Relaxed structures from a DFT study of one Xe atom in borophosphosilicate glass with three B and two P to 14 Si (modelled as Si28B6P4O75)

They can include metastable forms, forms that only their symmetry keeps from distorting, and reference structures, such as a clean host or a free molecule. Many lattices were held, and may come from another functional. Learned potentials proposed many of the starting structures, and made any amorphous part.

A cell of the film with one added Xe (6 B, 75 O, 4 P, 28 Si and 1 Xe atoms), relaxed in r2SCAN+rVV10:
114
Lattice="11.4951 -0.2187 0.25 -0.2227 11.9696 -0.2084 0.2532 -0.2089 11.893" pbc="T T T"
B 1.706 1.59 0.132
O 2.037 2.915 0.283
O 4.836 7.224 0.403
O 6.568 5.298 0.482
O -0.14 10.393 0.547
O 3.94 4.734 0.625
O 9.111 1.204 0.903
O 5.334 9.777 0.887
Si 5.118 5.772 1.041
O 1.055 0.902 1.118
O 4.602 1.417 1.17
O 8.561 3.706 1.203
Si 2.755 3.881 1.358
Si 0.677 11.393 1.533
P 8.908 2.319 1.815
O 2.132 10.812 1.936
O 1.722 4.87 2.082
B 4.425 2.069 2.376
Si 5.765 10.287 2.354
O 6.509 11.729 2.357
O 3.458 2.995 2.531
O 5.195 5.85 2.648
O 10.172 2.68 2.685
O 7.775 2.144 2.879
O 6.773 9.215 3.06
O 11.287 11.197 3.129
O 4.435 10.492 3.225
O 5.252 1.815 3.422
O 8.747 10.466 3.422
Si 2.853 10.719 3.39
Si 6.684 1.091 3.451
Si 1.395 5.461 3.541
O 1.82 7.018 3.584
B 8.019 9.32 3.629
O 0.557 2.391 4.013
O 11.3 5.169 4.034
Si 9.994 11.27 4.05
P 10.609 2.228 4.153
Si 5.116 6.326 4.186
O 2.269 9.479 4.24
O 4.254 7.695 4.292
O 2.793 0.151 4.364
O 9.812 0.899 4.386
O 8.537 8.306 4.382
Si 2.678 7.962 4.57
O 2.139 4.692 4.752
O 6.576 6.59 4.773
O 7.056 0.855 5.018
O 9.868 3.252 5.088
O 4.457 5.164 5.087
O 9.002 5.758 5.064
Si 10.303 4.851 5.248
Si 8.032 7.028 5.251
B 3.303 4.535 5.452
O 10.263 10.714 5.533
B 2.722 0.365 5.71
O 2.372 7.604 6.109
O 2.115 1.463 6.233
O 2.96 11.343 6.339
P 6.268 0.927 6.376
O 5.062 1.733 6.37
O 5.776 11.39 6.458
O 3.305 3.803 6.594
O 10.987 5.106 6.678
O 8.039 7.458 6.806
O 8.029 10.229 6.96
Si 9.565 10.774 6.986
Si 2.339 2.687 7.25
O 7.353 1.363 7.403
Si 6.51 10.402 7.515
O 0.911 3.397 7.559
O 5.55 9.121 7.608
B 2.585 11.344 7.645
O 9.776 0.37 7.652
Si 0.356 4.896 7.742
Si 2.184 7.397 7.694
O 1.274 11.109 7.949
O 1.568 5.936 7.976
O 10.429 9.824 7.954
O 1.106 8.498 8.183
Si 8.72 1.408 8.308
O 9.18 2.94 8.333
Si 7.867 6.981 8.335
O 8.462 5.495 8.435
O 3.625 7.539 8.433
Si 0.361 9.892 8.438
O 3.458 11.651 8.649
O 2.905 2.167 8.683
O 6.297 6.981 8.752
Si 5.103 8.081 8.783
Xe 5.52 4.05 8.874
O 6.557 11.038 8.978
Si 9.262 4.319 9.188
O 10.827 4.719 9.255
O 8.659 8.013 9.315
Si 3.405 1.037 9.719
O 8.444 0.915 9.825
O 0.065 10.047 10.027
Si 7.477 11.565 10.199
O 5.125 8.724 10.281
O 4.786 1.415 10.45
O 8.605 4.13 10.638
O 8.473 10.362 10.604
Si 8.618 8.755 10.757
O 2.283 0.741 10.861
O 0.954 8.035 11.35
P 11.502 8.913 11.549
O 6.695 -0.006 11.594
O 7.383 8.134 11.585
O 9.987 8.467 11.596
Si 5.754 1.298 11.725
Si 5.776 8.356 11.727
O 6.72 2.58 11.798
Si 7.708 3.833 11.924

A cell of the film with one added Xe (6 B, 75 O, 4 P, 28 Si and 1 Xe atoms), relaxed in r2SCAN+rVV10:
114
Lattice="11.4951 -0.2187 0.25 -0.2227 11.9696 -0.2084 0.2532 -0.2089 11.893" pbc="T T T"
Si 7.402 3.963 0.128
B 1.651 1.552 0.201
O 1.911 2.888 0.387
O 4.85 7.131 0.416
O 3.877 4.66 0.638
O 6.522 5.175 0.702
O 11.274 10.093 0.87
O 9.165 1.047 1.048
O 5.318 9.676 0.97
Si 5.037 5.693 1.115
O 1.007 0.817 1.157
O 4.505 1.35 1.203
O 8.593 3.556 1.179
Si 2.695 3.841 1.424
Si 0.607 11.324 1.599
Xe 9.756 6.571 1.806
P 8.927 2.213 1.883
O 2.052 10.735 2.031
O 1.717 4.86 2.182
B 4.374 2.021 2.409
Si 5.726 10.251 2.418
O 6.465 11.696 2.37
O 3.413 2.946 2.578
O 4.927 5.823 2.714
O 10.161 2.656 2.763
O 7.773 2.089 2.932
O 6.734 9.214 3.173
O 11.22 11.16 3.196
O 4.387 10.494 3.267
O 5.24 1.796 3.429
Si 6.658 1.048 3.48
O 8.673 10.512 3.54
Si 2.807 10.711 3.473
Si 1.478 5.44 3.663
O 1.9 7.002 3.671
B 7.97 9.352 3.754
O 0.554 2.413 4.091
P 10.605 2.236 4.239
O 11.4 5.149 4.226
Si 5.108 6.326 4.234
Si 9.956 11.27 4.152
O 2.752 0.174 4.396
O 2.279 9.477 4.375
O 9.819 0.907 4.506
O 6.659 6.522 4.537
O 4.296 7.715 4.459
O 8.504 8.373 4.541
Si 2.704 7.959 4.693
O 2.278 4.673 4.835
O 7.008 0.794 5.05
O 9.059 5.807 5.13
O 9.857 3.27 5.157
O 4.568 5.205 5.261
Si 7.997 7.005 5.259
Si 10.318 4.855 5.362
B 3.407 4.579 5.604
O 10.227 10.688 5.629
B 2.725 0.454 5.738
O 2.345 7.553 6.21
O 2.171 1.586 6.253
P 6.209 0.855 6.403
O 5.004 1.663 6.386
O 2.946 11.43 6.374
O 5.735 11.306 6.468
O 3.37 3.907 6.783
O 10.92 5.094 6.825
O 7.775 7.33 6.819
O 7.984 10.167 7.053
Si 9.506 10.743 7.073
Si 2.372 2.762 7.338
O 7.271 1.314 7.444
Si 6.446 10.33 7.559
O 9.696 0.342 7.718
O 0.929 3.443 7.661
O 5.546 9.008 7.687
B 2.534 11.415 7.664
Si 2.104 7.425 7.799
Si 0.291 4.902 7.887
O 1.201 11.21 7.906
O 1.44 6.001 8.146
O 10.367 9.84 8.09
O 1.068 8.591 8.206
Si 7.665 6.841 8.346
Si 8.625 1.362 8.366
O 9.102 2.884 8.408
O 8.337 5.39 8.441
Si 0.348 9.989 8.485
O 3.522 7.566 8.569
O 3.388 11.666 8.7
O 2.918 2.213 8.761
O 6.099 6.75 8.796
Si 5.041 7.988 8.864
O 6.416 11.039 8.989
Si 9.154 4.267 9.251
O 8.432 7.932 9.285
O 10.719 4.666 9.37
Si 3.386 1.06 9.774
O 8.329 0.875 9.881
O 0.191 10.2 10.092
Si 7.35 11.514 10.214
O 5.182 8.661 10.341
O 4.782 1.458 10.469
O 8.354 10.307 10.558
O 8.428 4.125 10.676
Si 8.55 8.707 10.703
O 2.282 0.747 10.925
O 0.961 8.067 11.288
O 10.014 8.498 11.365
P 11.514 8.953 11.514
O 6.594 -0.081 11.638
O 7.417 8.082 11.671
Si 5.686 1.248 11.778
Si 5.801 8.277 11.796
O 6.676 2.501 11.896

A cell of the film (6 B, 75 O, 4 P and 28 Si atoms), relaxed in r2SCAN+rVV10:
113
Lattice="11.4951 -0.2187 0.25 -0.2227 11.9696 -0.2084 0.2532 -0.2089 11.893" pbc="T T T"
Si 7.467 4.044 0.121
B 1.694 1.583 0.168
O 1.953 2.914 0.382
O 4.773 7.194 0.431
O 6.542 5.295 0.507
O -0.165 10.291 0.642
O 3.92 4.688 0.65
O 9.105 1.255 0.915
O 5.295 9.742 0.947
O 1.002 0.837 1.083
Si 5.081 5.745 1.063
O 4.563 1.428 1.183
O 8.563 3.746 1.314
Si 2.728 3.871 1.419
Si 0.644 11.361 1.568
P 8.917 2.332 1.874
O 2.113 10.837 2.001
O 1.739 4.895 2.154
B 4.412 2.067 2.402
Si 5.739 10.285 2.4
O 6.495 11.723 2.366
O 3.437 2.98 2.585
O 10.195 2.65 2.742
O 5.151 5.834 2.666
O 7.801 2.117 2.948
O 6.747 9.226 3.128
O 11.256 11.206 3.164
O 4.418 10.529 3.277
O 5.263 1.821 3.429
Si 6.681 1.074 3.482
O 8.717 10.482 3.486
Si 2.834 10.751 3.456
Si 1.384 5.474 3.61
O 1.774 7.041 3.654
B 7.987 9.339 3.708
O 0.547 2.395 4.115
O 11.288 5.155 4.079
Si 9.98 11.267 4.108
P 10.601 2.224 4.228
Si 5.093 6.345 4.191
O 4.228 7.713 4.294
O 2.253 9.501 4.292
O 2.786 0.178 4.445
O 9.807 0.895 4.471
O 8.502 8.345 4.491
Si 2.66 7.984 4.616
O 6.563 6.606 4.742
O 2.131 4.719 4.831
O 7.02 0.809 5.053
O 9.834 3.26 5.128
O 4.453 5.197 5.114
O 8.982 5.776 5.079
Si 10.272 4.858 5.281
Si 7.993 7.026 5.297
B 3.31 4.578 5.513
O 10.26 10.681 5.58
B 2.726 0.381 5.796
O 2.385 7.622 6.16
O 2.172 1.496 6.35
P 6.231 0.856 6.412
O 5.012 1.644 6.409
O 2.882 11.309 6.407
O 5.77 11.306 6.477
O 3.35 3.872 6.668
O 10.934 5.119 6.718
O 7.939 7.374 6.872
O 8.033 10.177 7.027
Si 9.558 10.752 7.032
Si 2.374 2.763 7.32
O 7.3 1.315 7.449
O 0.917 3.437 7.575
Si 6.501 10.329 7.553
O 9.743 0.355 7.662
Si 2.15 7.424 7.739
O 5.589 9.013 7.662
B 2.581 11.41 7.731
Si 0.314 4.913 7.774
O 1.496 5.981 8.019
O 10.439 9.855 8.031
O 1.298 11.172 8.139
O 1.101 8.552 8.216
Si 8.675 1.357 8.344
O 9.142 2.882 8.394
Si 7.748 6.866 8.389
O 8.351 5.384 8.48
O 3.571 7.543 8.51
Si 0.366 9.936 8.527
O 2.943 2.343 8.781
O 6.17 6.792 8.798
Si 5.076 7.999 8.838
O 3.731 -0.152 8.852
O 6.494 10.998 9.002
Si 9.22 4.264 9.238
O 10.774 4.702 9.281
O 8.52 7.92 9.372
Si 3.463 1.176 9.755
O 8.412 0.841 9.855
O 0.046 10.044 10.117
Si 7.412 11.51 10.226
O 5.154 8.681 10.318
O 4.855 1.585 10.457
O 8.387 10.293 10.641
O 8.594 4.09 10.705
Si 8.554 8.688 10.805
O 2.371 0.792 10.901
O 0.903 7.97 11.361
O 6.628 -0.024 11.609
O 9.946 8.424 11.61
P 11.464 8.861 11.599
O 7.355 8.078 11.694
Si 5.755 1.326 11.764
Si 5.748 8.32 11.789
O 6.766 2.559 11.921

A cell of the film with one added Xe (6 B, 75 O, 4 P, 28 Si and 1 Xe atoms), relaxed in r2SCAN+rVV10:
114
Lattice="11.787 -0.1262 0.1582 -0.1263 11.8653 0.0899 0.1592 0.0905 11.5547" pbc="T T T"
Si 10.966 9.637 0.237
Si 3.932 11.694 0.22
O 9.716 10.614 0.475
O 4.907 1.108 0.617
Si 5.13 2.684 0.567
Xe 10.795 5.463 0.602
O 8.353 0.866 0.821
O 1.616 3.529 0.895
O 8.395 3.211 1.219
Si 5.64 7.276 1.332
O 3.795 10.675 1.459
O 4.612 8.464 1.615
O 11.292 8.834 1.584
B 8.595 1.913 1.653
O 4.985 5.859 1.83
O 11.805 0.062 2.014
O 5.385 3.406 2.026
O 7.061 7.582 2.004
B 4.157 9.606 2.21
P 2.221 3.202 2.31
O 2.933 1.941 2.407
O 3.158 4.468 2.598
P 4.752 4.639 2.772
B 8.102 7.335 2.837
O 8.956 1.737 2.938
B 11.512 8.808 2.904
O 8.491 6.06 3.083
O 1.03 3.385 3.276
O 0.064 7.751 3.31
O 8.766 8.393 3.432
P 11.677 11.484 3.491
O 4.011 9.664 3.577
O 8.333 11.019 3.597
O 10.426 4.36 3.708
O 11.445 9.937 3.724
O 1.333 0.02 4.022
Si 9.098 0.551 4.017
O 5.177 4.8 4.145
O 6.484 9.211 4.219
O 10.692 0.276 4.304
Si 0.056 4.219 4.28
Si 9.31 5.388 4.303
Si 8.049 9.578 4.276
O 0.756 5.631 4.682
Si 5.032 9.533 4.823
Si 11.718 6.916 4.913
O 8.269 4.62 5.24
O 10.164 6.495 5.151
O 8.397 1.06 5.349
Si 1.784 0.064 5.594
O 3.267 0.689 5.694
O 11.521 3.193 5.733
O 5.142 10.9 5.651
O 8.546 9.681 5.813
O 0.45 8.038 5.885
O 4.615 8.378 5.862
O 5.843 1.479 6.117
Si 4.717 0.34 6.325
O 1.583 10.43 6.268
O 0.747 1.019 6.354
Si 7.408 1.435 6.563
Si 0.435 2.536 6.793
Si 7.803 4.422 6.768
O 6.308 5.007 6.946
Si 1.193 9.011 6.933
B 8.533 9.054 7.034
O 7.832 2.862 7.146
O 1.83 3.288 7.106
O 8.545 7.699 7.12
Si 4.132 8.2 7.395
O 2.53 8.264 7.413
O 7.59 0.293 7.685
O 8.828 5.196 7.741
O 4.56 0.06 7.911
O 4.613 6.778 7.928
O 4.044 4.221 8.098
Si 5.233 5.309 8.092
O 0.197 9.199 8.194
O 8.513 9.776 8.188
O 10.208 -0.005 8.294
O 11.291 2.365 8.274
Si 2.459 4.073 8.342
Si 9.005 6.683 8.311
O 4.729 9.345 8.386
O 1.755 5.539 8.53
Si 8.56 11.334 8.615
O 10.546 6.898 8.721
Si 4.178 10.718 9.048
O 0.872 0.587 9.214
Si 11.15 1.009 9.159
O 2.572 10.582 9.276
Si 11.524 7.958 9.444
O 5.974 5.266 9.531
O 8.05 6.924 9.602
B 1.735 6.189 9.741
O 2.176 3.282 9.752
O 1.057 7.351 9.888
O 8.874 3.45 10.203
Si 1.627 11.49 10.242
O 8.207 11.495 10.186
Si 6.914 6.185 10.456
O 4.831 11.062 10.497
O 10.474 1.11 10.625
O 10.708 8.67 10.634
O 2.413 5.633 10.824
O 2.766 0.42 11.148
Si 2.623 4.041 11.109
O 0.684 10.549 11.117
O 6.645 2.926 11.242
Si 9.333 0.139 11.264
P 8.005 3.686 11.341
O 6.032 7.24 11.294
O 4.154 3.659 11.411
O 7.588 5.184 11.579

A cell of the film with one added Xe (6 B, 75 O, 4 P, 28 Si and 1 Xe atoms), relaxed in r2SCAN+rVV10:
114
Lattice="11.787 -0.1262 0.1582 -0.1263 11.8653 0.0899 0.1592 0.0905 11.5547" pbc="T T T"
Si 3.962 11.742 0.216
Si 10.877 9.6 0.27
O 9.648 10.622 0.374
O 4.935 1.192 0.524
Si 5.226 2.757 0.472
O 8.353 0.909 0.819
O 1.69 3.476 0.868
O 8.514 3.265 1.169
Xe 2.124 7.6 1.329
Si 5.848 7.365 1.368
O 3.919 10.773 1.498
B 8.62 1.963 1.634
O 5.04 8.702 1.675
O 10.999 8.838 1.674
O 5.502 3.528 1.901
O 7.346 7.594 1.889
O 11.685 0.025 2.026
O 5.154 6.019 2.014
B 4.345 9.725 2.244
P 2.328 3.248 2.291
O 3.056 2.005 2.457
O 3.262 4.545 2.46
P 4.846 4.678 2.754
O 8.909 1.781 2.936
B 8.261 7.35 2.856
B 11.253 8.809 2.992
O 8.617 6.072 3.117
O 1.147 3.476 3.256
O 8.829 8.406 3.549
P 11.575 11.477 3.512
O 11.565 7.625 3.565
O 4.076 9.716 3.596
O 8.286 11.039 3.605
O 10.489 4.339 3.705
O 11.291 9.951 3.793
Si 9.031 0.591 4.014
O 1.138 11.836 4.091
O 5.19 4.649 4.159
O 10.628 0.332 4.324
Si 0.131 4.238 4.271
Si 9.343 5.312 4.339
O 6.514 9.142 4.291
Si 8.057 9.603 4.325
O 0.777 5.675 4.68
Si 5.059 9.524 4.865
Si 11.643 6.893 4.998
O 8.245 4.521 5.197
O 8.302 1.114 5.323
O 10.145 6.346 5.32
O 3.249 0.594 5.615
O 11.625 3.179 5.71
O 5.21 10.886 5.702
Si 1.632 11.857 5.651
O 0.394 8.021 5.948
O 4.558 8.383 5.881
O 8.552 9.793 5.856
O 5.759 1.493 6.148
Si 4.676 0.309 6.323
O 0.728 0.938 6.339
O 1.566 10.373 6.273
Si 7.331 1.452 6.561
Si 7.746 4.414 6.731
Si 0.491 2.471 6.763
O 6.264 5.032 6.901
Si 1.163 8.983 6.984
B 8.489 9.115 7.048
O 1.937 3.131 7.061
O 8.448 7.756 7.064
O 7.753 2.869 7.175
Si 4.098 8.189 7.42
O 2.494 8.224 7.461
O 7.541 0.286 7.65
O 8.75 5.231 7.686
O 4.437 0.037 7.901
O 4.587 6.771 7.95
O 4.063 4.2 8.108
Si 5.228 5.309 8.091
Si 8.915 6.723 8.238
O 8.479 9.793 8.229
O 10.169 0.018 8.286
O 11.367 2.333 8.259
Si 2.487 3.96 8.305
O 0.192 9.183 8.264
O 1.676 5.381 8.439
O 4.696 9.34 8.403
O 10.45 6.939 8.646
Si 8.517 11.368 8.609
Si 4.128 10.705 9.068
Si 11.15 0.993 9.156
O 0.829 0.489 9.273
Si 11.45 7.906 9.449
O 2.541 10.511 9.366
O 5.988 5.269 9.522
O 7.984 6.989 9.539
B 1.629 6.033 9.646
O 2.232 3.146 9.711
O 0.909 7.157 9.841
O 9.007 3.558 10.165
O 8.137 11.593 10.163
Si 1.588 11.418 10.33
Si 6.916 6.211 10.439
O 4.825 11.098 10.482
O 10.447 1.151 10.605
O 2.348 5.509 10.711
O 10.687 8.583 10.689
Si 2.659 3.954 11.048
Si 9.296 0.188 11.233
O 2.74 0.375 11.21
O 6.765 2.97 11.175
O 0.649 10.474 11.224
O 4.222 3.704 11.325
P 8.121 3.754 11.297
O 6.041 7.233 11.324
O 7.671 5.239 11.541

A cell of the film with one added Xe (6 B, 75 O, 4 P, 28 Si and 1 Xe atoms), relaxed in r2SCAN+rVV10:
114
Lattice="11.787 -0.1262 0.1582 -0.1263 11.8653 0.0899 0.1592 0.0905 11.5547" pbc="T T T"
Si 10.948 9.645 0.277
Si 3.955 11.73 0.286
Si 5.096 2.759 0.518
O 4.954 1.169 0.581
O 9.741 10.667 0.585
O 8.281 0.906 0.709
O 1.497 3.577 0.899
O 8.37 3.238 1.216
Si 5.616 7.401 1.163
O 4.789 5.969 1.286
O 4.632 8.601 1.534
B 8.56 1.912 1.585
O 11.334 8.803 1.587
O 3.847 10.82 1.614
O 0.191 0.138 1.844
O 5.331 3.6 1.928
O 6.98 7.521 1.984
O 2.984 2.072 2.313
P 2.203 3.295 2.268
B 4.242 9.694 2.257
O 3.102 4.628 2.458
P 4.687 4.937 2.454
B 8.079 7.274 2.735
O 8.961 1.656 2.849
B 11.573 8.774 2.906
O 8.489 6 2.955
O 1.051 3.408 3.28
O 0.114 7.72 3.327
O 8.804 8.333 3.271
P -0.013 11.579 3.323
O 4.194 9.661 3.628
O 8.356 10.938 3.554
O 10.38 4.3 3.673
O 5.249 5.48 3.676
O 11.536 9.909 3.72
Si 9.134 0.48 3.937
O 10.736 0.244 4.225
Si 9.252 5.349 4.219
Si 8.157 9.474 4.226
O 1.261 11.879 4.163
O 6.62 9 4.32
Si 11.788 4.04 4.426
O 0.679 5.57 4.723
Si 11.669 6.869 4.912
Si 5.177 9.407 4.884
O 10.102 6.469 5.048
Xe 3.885 3.334 5.25
O 8.16 4.66 5.18
O 8.464 0.992 5.284
O 3.413 0.259 5.746
O 11.463 3.066 5.665
O 8.775 9.587 5.721
Si 1.71 11.836 5.738
O 5.439 10.716 5.779
O 0.348 7.946 5.947
O 4.585 8.31 5.893
O 5.944 1.304 6.154
O 1.35 10.381 6.309
Si 4.881 0.115 6.407
O 1.012 1.111 6.409
Si 7.521 1.353 6.535
Si 7.788 4.386 6.732
Si 0.404 2.55 6.792
B 8.682 8.974 6.947
O 7.885 2.819 7.046
O 8.721 7.624 7.041
Si 1.095 8.94 6.975
O 6.282 4.898 7.062
O 1.579 3.568 7.199
Si 4.084 8.152 7.422
O 2.485 8.268 7.413
O 7.783 0.275 7.692
O 8.875 5.131 7.66
O 4.561 6.719 7.916
O 8.552 9.687 8.099
O 4.596 11.813 8.096
O 11.193 2.244 8.206
Si 5.184 5.272 8.18
O 3.938 4.241 8.259
Si 9.065 6.604 8.259
O 0.148 9.107 8.272
Si 2.327 4.23 8.429
O 10.224 11.656 8.432
O 4.685 9.244 8.472
Si 8.67 11.209 8.605
O 1.746 5.738 8.657
O 10.558 6.791 8.831
Si 4.205 10.64 9.143
Si 11.178 0.935 9.158
O 0.927 0.64 9.271
O 2.588 10.597 9.304
O 8.034 6.893 9.462
O 5.91 5.315 9.624
Si 11.445 7.927 9.56
O 1.966 3.397 9.789
B 1.692 6.29 9.914
O 8.886 3.57 10.22
O 0.934 7.383 10.155
O 8.274 11.335 10.172
Si 1.643 11.493 10.283
Si 6.932 6.266 10.423
O 10.442 1.084 10.589
O 4.82 10.984 10.61
O 10.587 8.701 10.685
O 2.389 5.691 10.95
Si 2.53 4.081 11.135
O 0.652 10.533 11.085
O 2.776 0.404 11.209
O 6.619 3.059 11.211
O 6.172 7.486 11.154
Si 9.322 0.108 11.254
O 4.047 3.606 11.341
P 7.998 3.787 11.348
O 7.614 5.3 11.588

A cell of the film with one added Xe (6 B, 75 O, 4 P, 28 Si and 1 Xe atoms), relaxed in r2SCAN+rVV10:
114
Lattice="11.787 -0.1262 0.1582 -0.1263 11.8653 0.0899 0.1592 0.0905 11.5547" pbc="T T T"
Si 3.902 11.73 0.207
Si 10.935 9.642 0.269
O 4.845 1.226 0.385
Si 5.106 2.798 0.391
O 9.742 10.675 0.561
O 8.414 0.971 0.796
O 1.541 3.439 0.844
O 8.364 3.285 1.304
Si 5.602 7.382 1.364
O 3.787 10.838 1.548
O 4.643 8.637 1.609
O 11.277 8.818 1.601
B 8.655 1.978 1.678
O 5.316 3.597 1.814
O 0.15 0.196 1.878
O 4.876 6.042 1.954
O 7.043 7.641 2.017
P 2.168 3.216 2.267
B 4.173 9.743 2.259
O 2.934 1.993 2.417
O 3.06 4.536 2.453
P 4.645 4.699 2.704
B 8.081 7.367 2.847
O 9.115 1.751 2.928
B 11.527 8.806 2.919
O 8.459 6.085 3.078
Xe 5.875 0.892 3.233
O 0.99 3.408 3.243
O 0.05 7.746 3.336
P -0.004 11.614 3.353
O 8.762 8.4 3.459
O 4.044 9.748 3.632
O 8.506 11.015 3.604
O 10.402 4.412 3.667
O 11.515 9.944 3.728
Si 9.214 0.572 4.027
O 5.038 4.664 4.096
O 1.315 11.852 4.146
O 10.81 0.305 4.324
Si 0.014 4.229 4.257
Si 9.281 5.414 4.298
O 6.519 9.325 4.255
Si 8.101 9.617 4.299
O 0.72 5.623 4.71
Si 11.695 6.918 4.942
Si 5.058 9.561 4.882
O 8.242 4.641 5.243
O 10.134 6.507 5.168
O 8.462 1.049 5.355
Si 1.832 0.054 5.645
O 11.456 3.165 5.681
O 3.314 0.67 5.812
O 4.635 8.34 5.846
O 8.586 9.71 5.843
O 0.428 8.038 5.917
O 5.137 10.834 5.853
O 0.781 1.042 6.335
O 5.89 1.447 6.279
O 1.574 10.429 6.332
Si 4.751 0.317 6.476
Si 7.487 1.406 6.597
Si 0.409 2.55 6.748
Si 7.787 4.399 6.773
O 1.762 3.381 7.043
O 6.261 4.888 6.975
Si 1.187 8.997 6.973
B 8.505 9.052 7.041
O 7.924 2.843 7.146
O 8.411 7.696 7.089
O 2.536 8.243 7.413
Si 4.14 8.173 7.383
O 7.676 0.261 7.709
O 8.755 5.216 7.765
O 4.626 6.75 7.903
O 4.572 0.052 8.059
O 3.974 4.231 8.133
Si 5.203 5.272 8.115
O 11.284 2.336 8.24
O 0.2 9.179 8.243
O 8.537 9.732 8.223
Si 2.378 4.119 8.316
Si 8.891 6.716 8.304
O 4.738 9.304 8.395
O 10.14 11.793 8.389
O 1.689 5.589 8.537
Si 8.621 11.288 8.649
O 10.425 6.967 8.705
Si 11.193 0.98 9.13
Si 4.177 10.643 9.113
O 0.91 0.543 9.161
O 2.569 10.49 9.304
Si 11.413 7.976 9.475
O 5.935 5.271 9.564
O 7.944 6.981 9.594
O 2.045 3.286 9.692
B 1.591 6.173 9.78
O 0.858 7.288 9.983
Si 1.613 11.436 10.223
O 8.27 11.483 10.217
O 9.004 3.579 10.33
Si 6.85 6.224 10.484
O 10.533 1.107 10.601
O 4.802 10.954 10.58
O 10.603 8.709 10.661
O 2.238 5.601 10.862
O 2.728 0.395 11.121
Si 2.514 4.012 11.059
O 0.65 10.52 11.102
O 6.693 3.017 11.182
O 4.083 3.717 11.247
Si 9.384 0.179 11.285
O 5.955 7.263 11.329
P 8.048 3.783 11.402
O 7.585 5.271 11.618
